Relaxed point defects in Zn3S2Cl2 (Cm)

Each is one defect in a periodic cell, named by the atoms that it adds and removes. Nearby atoms may have rearranged, and its site needn't be the most stable one. Unless it was free, the lattice is the bulk crystal's, which may come from another functional.

Li in place of one Zn atom (Cl20LiS20Zn29, charge -1), relaxed in r2SCAN:
70
Lattice="-6.96 9.5284 0.0092 -6.96 -9.5284 0.0092 -4.1482 0 11.9366" pbc="T T T"
Zn -6.979 -1.899 0.02
Zn -6.979 1.901 0.02
S -8.177 -7.629 0.493
S -8.18 -3.812 0.482
S -8.205 0.002 0.486
S -8.181 3.811 0.484
S -8.176 7.631 0.493
S -4.991 -5.717 1.211
S -4.994 -1.906 1.218
S -11.954 -0.001 1.232
S -4.994 1.909 1.218
S -4.991 5.717 1.21
Zn -4.802 -3.813 2.59
Zn -11.749 -1.904 2.598
Zn -4.784 0.001 2.593
Zn -11.748 1.903 2.597
Zn -4.8 3.814 2.591
Zn -8.615 -3.808 2.74
Zn -8.616 3.812 2.742
Zn -8.605 -7.646 2.752
Zn -8.622 0.001 2.752
Zn -8.605 7.646 2.752
S -9.641 -5.719 3.555
S -9.636 -1.908 3.591
S -2.696 0 3.569
S -9.635 1.91 3.59
S -9.644 5.722 3.558
S -6.616 -3.838 4.062
S -13.559 -1.901 4.084
S -6.609 0 4.066
S -13.558 1.901 4.083
S -6.616 3.836 4.062
Zn -7.559 -5.74 4.962
Zn -7.466 -1.92 4.979
Zn -7.466 1.92 4.979
Zn -7.559 5.738 4.962
Zn -14.423 0 5.054
Cl -11.234 -3.754 6.514
Cl -4.406 -2.025 6.453
Cl -11.153 0.001 6.491
Cl -4.403 2.026 6.451
Cl -11.235 3.755 6.515
Cl -8.111 -5.675 7.144
Cl -8.113 5.675 7.143
Cl -8.031 -1.898 7.171
Cl -15.025 -0.002 7.15
Cl -8.031 1.899 7.171
Li -3.454 -0.002 7.322
Zn -10.397 -5.745 7.387
Zn -10.288 -1.903 7.449
Zn -10.399 5.746 7.39
Zn -10.287 1.905 7.45
Cl -10.826 -5.576 9.638
Cl -10.881 -1.839 9.64
Cl -10.882 1.84 9.64
Cl -10.828 5.576 9.641
Cl -3.788 -0.002 9.662
Cl -7.715 -3.797 10.244
Cl -14.674 -1.92 10.239
Cl -14.675 1.921 10.241
Cl -7.715 3.798 10.246
Cl -7.726 0 10.251
Zn -14.454 -3.81 11.519
Zn -7.481 -1.903 11.532
Zn -14.488 0 11.502
Zn -7.482 1.903 11.532
Zn -14.455 3.811 11.519
Zn -4.148 0.001 11.846
Zn -11.128 -5.732 11.93
Zn -11.129 5.733 11.933

Li in place of one Zn atom (Cl20LiS20Zn29, charge +1), loosely relaxed in r2SCAN:
70
Lattice="-6.96 9.5284 0.0092 -6.96 -9.5284 0.0092 -4.1482 0 11.9366" pbc="T T T"
Zn -6.965 -1.891 0.034
Zn -6.965 1.891 0.034
S -8.182 -7.598 0.509
S -8.155 -3.814 0.475
Zn -13.988 0 0.5
S -8.155 3.814 0.474
S -8.183 7.598 0.508
S -8.157 0 0.58
S -4.956 -5.728 1.196
S -4.96 -1.917 1.223
S -4.96 1.916 1.223
S -4.956 5.727 1.196
S -11.893 -0.001 1.311
Zn -4.815 -0.001 2.536
Zn -4.815 -3.843 2.585
Zn -11.661 -1.954 2.639
Zn -11.661 1.952 2.639
Zn -4.815 3.842 2.585
Zn -8.606 -3.768 2.729
Zn -8.606 3.769 2.728
Zn -8.645 -7.522 2.766
Zn -8.645 7.522 2.766
Zn -8.611 0 2.854
S -9.671 -5.663 3.589
S -2.646 0 3.612
S -9.67 5.664 3.589
S -9.609 -1.911 3.657
S -9.608 1.911 3.657
S -6.629 -3.861 4.041
S -6.629 3.86 4.04
S -13.533 -2.023 4.1
S -6.526 0 4.126
S -13.533 2.022 4.101
Zn -14.294 -0.001 4.504
Zn -7.673 -5.66 5.021
Zn -7.673 5.658 5.022
Zn -7.282 -1.948 5.078
Zn -7.282 1.947 5.078
Li -3.863 0 5.952
Cl -4.527 -2.183 6.306
Cl -4.53 2.181 6.31
Cl -11.3 -3.722 6.599
Cl -11.248 0 6.569
Cl -11.301 3.722 6.598
Cl -8.178 -5.768 7.197
Cl -8.021 -1.915 7.203
Cl -8.022 1.914 7.203
Cl -8.177 5.765 7.198
Zn -10.464 -5.676 7.431
Zn -10.464 5.675 7.431
Zn -10.277 -1.876 7.46
Zn -10.278 1.876 7.459
Cl -15.764 -0.002 7.671
Cl -3.475 0 8.805
Cl -10.915 -6.008 9.641
Cl -10.915 6.009 9.64
Cl -10.777 -1.904 9.684
Cl -10.777 1.914 9.684
Cl -7.722 -3.819 10.219
Cl -7.595 0 10.211
Cl -7.721 3.819 10.218
Cl -14.658 -1.878 10.281
Cl -14.659 1.877 10.28
Zn -14.419 -3.818 11.503
Zn -7.503 -1.914 11.485
Zn -7.503 1.913 11.485
Zn -14.419 3.816 11.503
Zn -14.399 0 11.571
Zn -11.074 -5.69 11.927
Zn -11.074 5.691 11.925
